Relaxed structures from a DFT study of P on Ge's site at the 90° Shockley partial in Ge (Fd-3m)

They can include metastable forms and reference structures, such as a clean host or a free molecule. Learned potentials proposed many of the starting structures, and made any amorphous part.

The defect in the dipole's cell (Ge575P, charge +1), relaxed in r2SCAN:
576
Lattice="19.6782 -19.7375 0.0104 21.9969 19.7375 -0.0297 0 0 16.0607" pbc="T T T"
Ge 20.505 -16.853 0.017
Ge 22.787 -16.015 0.015
Ge 15.738 -13.557 0.013
Ge 22.697 -13.556 0.01
Ge 18.057 -12.733 0.014
Ge 24.976 -12.689 0.006
Ge 11.008 -10.292 0.016
Ge 18.022 -10.266 0.01
Ge 24.95 -10.245 0.002
Ge 20.344 -9.448 0.007
Ge 20.373 -6.986 0.007
Ge 15.732 -6.157 0.002
Ge 22.698 -6.163 0.002
Ge 29.587 -6.181 0.014
Ge 8.612 -6.144 0.009
Ge 8.528 -3.667 -0.002
Ge 15.834 -3.688 0.002
Ge 22.801 -3.702 0.002
Ge 29.598 -3.725 0.019
Ge 3.829 -2.878 0.022
Ge 18.206 -2.877 0
Ge 25.132 -2.877 -0.008
Ge 18.522 -0.425 0.008
Ge 1.125 0.417 0.034
Ge 35.535 2.839 0.003
Ge 7.672 2.918 -0.005
Ge 21.151 2.871 -0.001
Ge 14.357 3.02 0.015
Ge 23.498 3.703 -0.003
Ge 37.839 3.716 -0.004
Ge 16.66 3.766 0.001
Ge 30.652 6.093 0.014
Ge 16.72 6.202 0.005
Ge 23.608 6.164 -0.003
Ge 32.999 6.939 -0.011
Ge 19.026 7.006 -0.003
Ge 25.95 6.974 -0.001
Ge 25.982 9.443 -0.003
Ge 12.158 9.456 -0.015
Ge 19.048 9.454 0.001
Ge 14.457 10.252 0.022
Ge 21.351 10.28 -0.008
Ge 28.316 10.258 0.009
Ge 21.317 12.737 -0.009
Ge 28.291 12.737 -0.004
Ge 16.723 13.497 -0.013
Ge 23.621 13.563 -0.011
Ge 23.524 16.023 -0.012
Ge 18.898 16.83 -0.011
Ge 3.492 -0.414 0.083
Ge 7.948 0.45 0.072
Ge 30.613 3.588 0.05
Ge 14.435 12.685 0.056
Ge 31.929 -2.968 0.173
Ge 13.925 0.643 0.274
P 32.5 -0.676 0.664
Ge 11.605 0.649 1.304
Ge 34.785 -0.64 1.708
Ge 11.042 3.002 1.84
Ge 12.198 -6.081 1.943
Ge 12.233 -3.576 1.875
Ge 28.824 -0.47 1.931
Ge 24.341 0.409 1.934
Ge 8.716 7.068 1.936
Ge 17.05 -16.848 2.025
Ge 19.344 -16.011 2.026
Ge 19.236 -13.554 2.019
Ge 26.124 -13.525 1.999
Ge 14.511 -12.789 2.02
Ge 21.539 -12.729 2.015
Ge 14.504 -10.292 2.011
Ge 21.503 -10.272 2.011
Ge 28.375 -10.248 1.981
Ge 16.843 -9.46 2.02
Ge 30.689 -9.497 2
Ge 9.839 -9.436 2.026
Ge 23.807 -9.438 2.012
Ge 30.679 -7.077 2.007
Ge 16.875 -6.98 2.022
Ge 23.832 -6.987 2.009
Ge 9.844 -6.926 2.012
Ge 19.221 -6.168 2.017
Ge 26.143 -6.171 2.002
Ge 5.034 -3.69 2.035
Ge 19.326 -3.7 2.019
Ge 26.228 -3.719 2.002
Ge 35.217 -3.03 2.002
Ge 21.676 -2.873 2.007
Ge 28.542 -2.923 2.046
Ge 7.355 -2.827 2.044
Ge 14.678 -2.815 1.987
Ge 21.968 -0.419 1.988
Ge 17.493 0.426 2.038
Ge 39.367 0.426 1.992
Ge 4.263 2.887 2.016
Ge 17.718 2.883 2.014
Ge 24.656 2.861 1.991
Ge 34.194 3.547 1.999
Ge 27.05 3.647 1.988
Ge 20.04 3.706 2.009
Ge 6.508 3.77 1.98
Ge 13.271 3.898 1.996
Ge 27.127 6.128 1.994
Ge 34.165 6.067 1.992
Ge 20.145 6.163 2.006
Ge 13.298 6.303 2.01
Ge 29.49 6.918 2.038
Ge 15.607 7.035 2.013
Ge 22.465 6.994 2.003
Ge 29.509 9.425 2.015
Ge 15.611 9.463 2.025
Ge 22.5 9.456 2.004
Ge 17.904 10.278 2.009
Ge 24.821 10.278 2.002
Ge 17.868 12.721 2.01
Ge 24.796 12.745 2.001
Ge 20.155 13.552 2.001
Ge 27.116 13.578 2.003
Ge 20.055 16.002 1.994
Ge 22.332 16.846 1.994
Ge 22.016 19.308 2.005
Ge 32.965 -6.283 2.095
Ge 15.178 -0.383 2.084
Ge 4.666 0.435 2.089
Ge 31.748 2.752 2.094
Ge 32.955 -3.856 2.181
Ge 7.081 -0.356 2.197
Ge 31.14 0.327 2.36
Ge 11.74 -0.356 3.608
Ge 35.738 0.364 3.842
Ge 11.13 -2.764 3.91
Ge 38.168 -0.441 3.929
Ge 27.693 0.381 3.92
Ge 9.886 3.854 3.861
Ge 9.871 6.278 3.92
Ge 20.514 -16.849 4.033
Ge 22.792 -16.008 4.033
Ge 15.729 -13.579 4.023
Ge 22.69 -13.558 4.024
Ge 18.05 -12.748 4.024
Ge 24.978 -12.728 4.017
Ge 11.007 -10.302 4.028
Ge 18.022 -10.281 4.022
Ge 24.938 -10.284 4.015
Ge 20.345 -9.458 4.019
Ge 27.23 -9.468 3.997
Ge 13.336 -9.427 4.01
Ge 20.377 -6.996 4.018
Ge 27.231 -7.041 4.009
Ge 13.351 -6.922 3.986
Ge 29.541 -6.315 4.014
Ge 22.698 -6.165 4.015
Ge 8.683 -6.056 4.031
Ge 15.714 -6.129 4.027
Ge 29.569 -3.911 4.028
Ge 36.334 -3.763 4.049
Ge 22.802 -3.708 4.01
Ge 15.789 -3.646 4.034
Ge 8.67 -3.534 4.024
Ge 3.8 -2.888 4.032
Ge 18.184 -2.861 4.028
Ge 25.125 -2.883 4.005
Ge 3.473 -0.424 4.039
Ge 25.37 -0.428 3.97
Ge 1.146 0.426 4.014
Ge 20.877 0.418 4.031
Ge 28.169 2.811 4.028
Ge 35.488 2.834 3.987
Ge 14.293 2.909 3.981
Ge 21.165 2.873 4.012
Ge 7.62 3.017 4.015
Ge 16.605 3.713 4.017
Ge 23.514 3.699 4.001
Ge 37.814 3.688 3.993
Ge 16.697 6.167 4.019
Ge 23.622 6.166 4.004
Ge 33 6.924 4.012
Ge 19.008 6.983 4.012
Ge 25.967 6.979 4.001
Ge 12.159 7.072 4.013
Ge 19.037 9.435 4.011
Ge 12.151 9.491 4.021
Ge 26.002 9.459 4.004
Ge 14.463 10.249 4.037
Ge 21.34 10.269 4.012
Ge 28.341 10.291 4.013
Ge 21.307 12.726 4.01
Ge 28.339 12.789 4.006
Ge 16.716 13.528 4.022
Ge 23.609 13.552 4.006
Ge 23.503 16.009 4.001
Ge 18.904 16.849 3.997
Ge 18.503 -0.408 4.085
Ge 14.034 0.447 4.063
Ge 30.62 3.544 4.139
Ge 30.652 6.061 4.069
Ge 14.447 12.673 4.074
Ge 31.799 -3.021 4.197
Ge 8.046 0.628 4.301
Ge 31.267 -0.667 4.704
Ge 10.357 0.64 5.342
Ge 28.937 -0.647 5.735
Ge 39.339 0.413 5.945
Ge 10.92 2.982 5.87
Ge 17.018 -16.86 6.036
Ge 19.321 -16.027 6.039
Ge 19.224 -13.566 6.036
Ge 26.121 -13.511 6.039
Ge 14.555 -12.738 6.03
Ge 21.529 -12.741 6.033
Ge 14.528 -10.26 6.015
Ge 21.492 -10.284 6.03
Ge 28.383 -10.26 6
Ge 23.796 -9.457 6.022
Ge 30.682 -9.465 6.037
Ge 9.838 -9.445 6.037
Ge 16.862 -9.444 6.026
Ge 16.892 -6.975 6.022
Ge 23.816 -7.009 6.024
Ge 30.678 -7.044 6.047
Ge 9.844 -6.938 6.034
Ge 19.234 -6.165 6.024
Ge 26.122 -6.204 6.016
Ge 12.192 -6.09 6.01
Ge 26.183 -3.767 6.017
Ge 5.016 -3.712 6.029
Ge 19.344 -3.703 6.022
Ge 12.22 -3.586 5.985
Ge 28.489 -3.022 6.006
Ge 21.692 -2.872 6.019
Ge 35.17 -2.919 6.035
Ge 7.316 -2.823 6.021
Ge 34.894 -0.453 5.968
Ge 21.997 -0.421 6.027
Ge 24.337 0.422 6.003
Ge 4.269 2.9 6.03
Ge 17.704 2.876 6.027
Ge 24.64 2.875 6.017
Ge 13.231 3.744 5.997
Ge 20.037 3.699 6.017
Ge 27.013 3.682 6.017
Ge 34.313 3.67 6.031
Ge 6.519 3.792 6.043
Ge 34.232 6.146 6.016
Ge 13.265 6.189 6.005
Ge 20.143 6.16 6.018
Ge 27.113 6.152 6.018
Ge 29.471 6.948 6.046
Ge 8.731 7.045 5.956
Ge 15.571 6.993 6.026
Ge 22.467 6.983 6.014
Ge 15.592 9.434 6.043
Ge 22.499 9.445 6.015
Ge 29.502 9.441 6.025
Ge 17.893 10.25 6.018
Ge 24.821 10.264 6.013
Ge 17.868 12.693 6.015
Ge 24.79 12.731 6.01
Ge 20.147 13.556 6.013
Ge 27.108 13.558 6.012
Ge 20.056 16.014 6.012
Ge 22.338 16.852 6.008
Ge 22.031 19.317 5.98
Ge 32.977 -6.272 6.092
Ge 14.633 -2.813 6.067
Ge 6.8 -0.385 6.131
Ge 4.496 0.432 6.07
Ge 17.322 0.432 6.094
Ge 31.994 2.796 6.142
Ge 32.958 -3.853 6.154
Ge 14.895 -0.345 6.202
Ge 32.618 0.387 6.435
Ge 10.226 -0.389 7.622
Ge 27.964 0.343 7.844
Ge 10.85 -2.802 7.917
Ge 36.043 0.388 7.936
Ge 9.888 3.841 7.911
Ge 20.502 -16.854 8.048
Ge 22.784 -16.018 8.045
Ge 15.737 -13.56 8.044
Ge 22.694 -13.559 8.041
Ge 18.055 -12.733 8.045
Ge 24.973 -12.694 8.037
Ge 11.009 -10.294 8.047
Ge 18.022 -10.266 8.04
Ge 24.945 -10.252 8.033
Ge 13.346 -9.452 8.025
Ge 20.344 -9.448 8.038
Ge 27.247 -9.435 8.008
Ge 13.378 -6.964 8.001
Ge 20.375 -6.985 8.037
Ge 27.266 -6.996 8.024
Ge 15.733 -6.157 8.032
Ge 22.7 -6.162 8.032
Ge 29.573 -6.195 8.047
Ge 8.612 -6.145 8.04
Ge 36.325 -3.798 8.014
Ge 8.527 -3.668 8.029
Ge 15.835 -3.687 8.032
Ge 22.806 -3.701 8.031
Ge 18.208 -2.876 8.03
Ge 25.139 -2.877 8.022
Ge 18.526 -0.424 8.036
Ge 25.532 -0.434 7.953
Ge 38.342 -0.436 7.992
Ge 20.863 0.419 8.013
Ge 28.213 2.81 7.984
Ge 35.528 2.825 8.038
Ge 7.671 2.918 8.026
Ge 21.154 2.871 8.028
Ge 14.357 3.022 8.045
Ge 23.502 3.702 8.025
Ge 37.829 3.712 8.029
Ge 16.659 3.769 8.032
Ge 30.654 6.086 8.044
Ge 16.718 6.207 8.035
Ge 23.611 6.163 8.026
Ge 9.864 6.263 7.965
Ge 33 6.938 8.021
Ge 12.162 7.036 8.008
Ge 19.025 7.008 8.027
Ge 25.953 6.971 8.028
Ge 25.984 9.441 8.026
Ge 12.158 9.456 8.016
Ge 19.046 9.456 8.029
Ge 21.35 10.281 8.022
Ge 28.319 10.251 8.037
Ge 21.314 12.738 8.021
Ge 28.292 12.732 8.025
Ge 16.72 13.505 8.016
Ge 23.619 13.564 8.019
Ge 23.521 16.024 8.018
Ge 18.895 16.835 8.018
Ge 29.608 -3.751 8.056
Ge 3.827 -2.878 8.051
Ge 3.487 -0.415 8.113
Ge 1.118 0.415 8.065
Ge 7.946 0.449 8.104
Ge 30.622 3.584 8.071
Ge 14.457 10.253 8.054
Ge 14.433 12.684 8.09
Ge 31.916 -2.988 8.187
Ge 13.925 0.644 8.304
Ge 32.478 -0.648 8.712
Ge 11.605 0.65 9.334
Ge 34.786 -0.634 9.753
Ge 12.234 -3.576 9.905
Ge 11.042 3.002 9.871
Ge 19.235 -13.555 10.05
Ge 26.123 -13.527 10.029
Ge 21.538 -12.73 10.046
Ge 14.503 -10.295 10.041
Ge 21.502 -10.273 10.042
Ge 28.375 -10.25 10.012
Ge 30.688 -9.497 10.031
Ge 23.805 -9.439 10.042
Ge 30.681 -7.079 10.038
Ge 23.832 -6.988 10.04
Ge 9.844 -6.926 10.043
Ge 19.221 -6.168 10.046
Ge 26.142 -6.17 10.032
Ge 12.198 -6.082 9.973
Ge 19.327 -3.701 10.049
Ge 26.234 -3.717 10.033
Ge 35.22 -3.02 10.039
Ge 21.677 -2.873 10.036
Ge 14.679 -2.814 10.016
Ge 28.812 -0.452 9.991
Ge 21.97 -0.419 10.015
Ge 24.344 0.407 9.96
Ge 39.361 0.422 10.025
Ge 4.262 2.886 10.046
Ge 17.719 2.884 10.043
Ge 24.659 2.86 10.021
Ge 34.174 3.537 10.032
Ge 27.053 3.645 10.015
Ge 20.042 3.707 10.037
Ge 6.507 3.768 10.011
Ge 13.271 3.899 10.027
Ge 27.13 6.126 10.025
Ge 34.162 6.057 10.024
Ge 20.145 6.164 10.034
Ge 13.298 6.304 10.04
Ge 15.606 7.038 10.045
Ge 22.466 6.994 10.032
Ge 8.714 7.066 9.967
Ge 29.51 9.421 10.046
Ge 22.499 9.456 10.033
Ge 17.903 10.279 10.038
Ge 24.821 10.278 10.031
Ge 17.867 12.722 10.036
Ge 24.795 12.745 10.03
Ge 20.153 13.554 10.031
Ge 27.116 13.577 10.032
Ge 20.053 16.005 10.023
Ge 22.33 16.847 10.024
Ge 22.01 19.308 10.039
Ge 17.046 -16.851 10.056
Ge 19.34 -16.013 10.057
Ge 14.507 -12.791 10.05
Ge 16.842 -9.461 10.05
Ge 9.839 -9.437 10.056
Ge 16.876 -6.981 10.052
Ge 32.967 -6.284 10.134
Ge 5.032 -3.691 10.065
Ge 28.546 -2.914 10.071
Ge 7.353 -2.827 10.074
Ge 15.179 -0.383 10.113
Ge 4.661 0.434 10.121
Ge 17.494 0.426 10.065
Ge 31.718 2.764 10.148
Ge 29.493 6.913 10.07
Ge 15.609 9.466 10.059
Ge 32.956 -3.862 10.192
Ge 7.078 -0.356 10.228
Ge 31.107 0.359 10.449
Ge 11.741 -0.356 11.637
Ge 11.13 -2.764 11.94
Ge 35.741 0.357 11.856
Ge 9.886 3.854 11.892
Ge 24.977 -12.728 12.047
Ge 24.937 -10.285 12.045
Ge 20.343 -9.459 12.05
Ge 27.23 -9.468 12.027
Ge 13.335 -9.428 12.04
Ge 20.375 -6.998 12.048
Ge 27.23 -7.041 12.038
Ge 13.351 -6.922 12.016
Ge 29.54 -6.312 12.041
Ge 22.695 -6.166 12.046
Ge 22.798 -3.71 12.04
Ge 25.119 -2.885 12.034
Ge 25.346 -0.429 12.01
Ge 38.162 -0.441 11.974
Ge 1.14 0.425 12.048
Ge 27.657 0.386 11.959
Ge 35.486 2.828 12.012
Ge 14.293 2.909 12.01
Ge 21.165 2.872 12.041
Ge 7.62 3.017 12.045
Ge 16.606 3.713 12.046
Ge 23.515 3.699 12.029
Ge 37.81 3.687 12.023
Ge 16.698 6.166 12.049
Ge 23.622 6.166 12.034
Ge 9.871 6.278 11.951
Ge 32.998 6.925 12.041
Ge 19.008 6.983 12.041
Ge 25.967 6.979 12.03
Ge 12.159 7.072 12.045
Ge 19.037 9.434 12.04
Ge 26.002 9.459 12.033
Ge 21.34 10.269 12.041
Ge 28.341 10.292 12.043
Ge 21.306 12.726 12.039
Ge 28.338 12.79 12.035
Ge 23.608 13.552 12.036
Ge 23.502 16.009 12.031
Ge 18.904 16.848 12.029
Ge 20.513 -16.85 12.064
Ge 22.791 -16.009 12.063
Ge 15.727 -13.582 12.052
Ge 22.69 -13.559 12.054
Ge 18.049 -12.749 12.055
Ge 11.007 -10.302 12.059
Ge 18.021 -10.282 12.052
Ge 8.682 -6.056 12.061
Ge 15.714 -6.129 12.057
Ge 29.566 -3.909 12.054
Ge 36.342 -3.779 12.065
Ge 15.788 -3.647 12.063
Ge 8.669 -3.533 12.054
Ge 3.798 -2.889 12.063
Ge 18.184 -2.861 12.057
Ge 3.469 -0.425 12.072
Ge 18.502 -0.408 12.113
Ge 14.036 0.447 12.092
Ge 20.876 0.418 12.059
Ge 28.16 2.812 12.064
Ge 30.648 6.071 12.117
Ge 12.152 9.491 12.051
Ge 14.462 10.251 12.076
Ge 14.446 12.676 12.112
Ge 16.72 13.518 12.054
Ge 31.792 -3.007 12.207
Ge 30.607 3.558 12.187
Ge 8.046 0.628 12.331
Ge 31.219 -0.665 12.759
Ge 10.357 0.639 13.371
Ge 28.9 -0.642 13.773
Ge 10.92 2.981 13.9
Ge 14.525 -10.263 14.045
Ge 28.385 -10.257 14.03
Ge 26.12 -6.206 14.045
Ge 12.192 -6.09 14.04
Ge 26.173 -3.771 14.047
Ge 12.22 -3.586 14.015
Ge 28.474 -3.019 14.025
Ge 21.688 -2.873 14.05
Ge 34.91 -0.476 13.993
Ge 24.318 0.424 14.039
Ge 39.333 0.41 13.982
Ge 24.633 2.876 14.049
Ge 13.231 3.742 14.027
Ge 20.037 3.698 14.047
Ge 27.006 3.687 14.049
Ge 34.226 6.141 14.045
Ge 13.266 6.188 14.035
Ge 20.143 6.16 14.048
Ge 8.732 7.048 13.986
Ge 22.467 6.983 14.043
Ge 22.499 9.445 14.045
Ge 17.896 10.245 14.05
Ge 24.821 10.264 14.043
Ge 17.872 12.687 14.046
Ge 24.79 12.731 14.04
Ge 20.149 13.554 14.045
Ge 27.108 13.559 14.042
Ge 20.058 16.012 14.041
Ge 22.339 16.851 14.041
Ge 22.027 19.317 14.02
Ge 17.019 -16.862 14.064
Ge 19.322 -16.027 14.068
Ge 19.224 -13.566 14.066
Ge 26.123 -13.509 14.069
Ge 14.552 -12.743 14.059
Ge 21.529 -12.742 14.063
Ge 21.492 -10.284 14.061
Ge 23.795 -9.458 14.052
Ge 30.685 -9.461 14.068
Ge 9.837 -9.443 14.067
Ge 16.859 -9.447 14.056
Ge 16.889 -6.977 14.052
Ge 23.814 -7.011 14.054
Ge 30.679 -7.039 14.073
Ge 9.844 -6.937 14.065
Ge 32.973 -6.254 14.13
Ge 19.232 -6.166 14.054
Ge 5.016 -3.712 14.059
Ge 19.34 -3.705 14.052
Ge 35.189 -2.936 14.057
Ge 7.317 -2.823 14.051
Ge 14.633 -2.813 14.097
Ge 21.984 -0.421 14.061
Ge 4.498 0.433 14.1
Ge 17.322 0.43 14.124
Ge 4.27 2.9 14.06
Ge 17.705 2.875 14.057
Ge 34.314 3.661 14.058
Ge 6.52 3.793 14.073
Ge 27.109 6.156 14.05
Ge 15.573 6.989 14.058
Ge 29.464 6.961 14.083
Ge 15.594 9.43 14.075
Ge 29.498 9.45 14.06
Ge 32.959 -3.821 14.17
Ge 6.801 -0.385 14.161
Ge 14.895 -0.345 14.232
Ge 31.989 2.789 14.2
Ge 32.627 0.35 14.481
Ge 10.227 -0.389 15.651
Ge 10.851 -2.802 15.947
Ge 27.941 0.345 15.872
Ge 9.889 3.841 15.941
Ge 27.254 -9.426 16.038
Ge 13.377 -6.963 16.031
Ge 36.33 -3.807 16.041
Ge 25.515 -0.433 15.984
Ge 38.333 -0.442 16.034
Ge 20.857 0.419 16.048
Ge 36.028 0.402 15.952
Ge 28.204 2.812 16.017
Ge 9.864 6.263 15.995
Ge 12.163 7.035 16.038
Ge 13.345 -9.452 16.055
Ge 27.272 -6.982 16.053
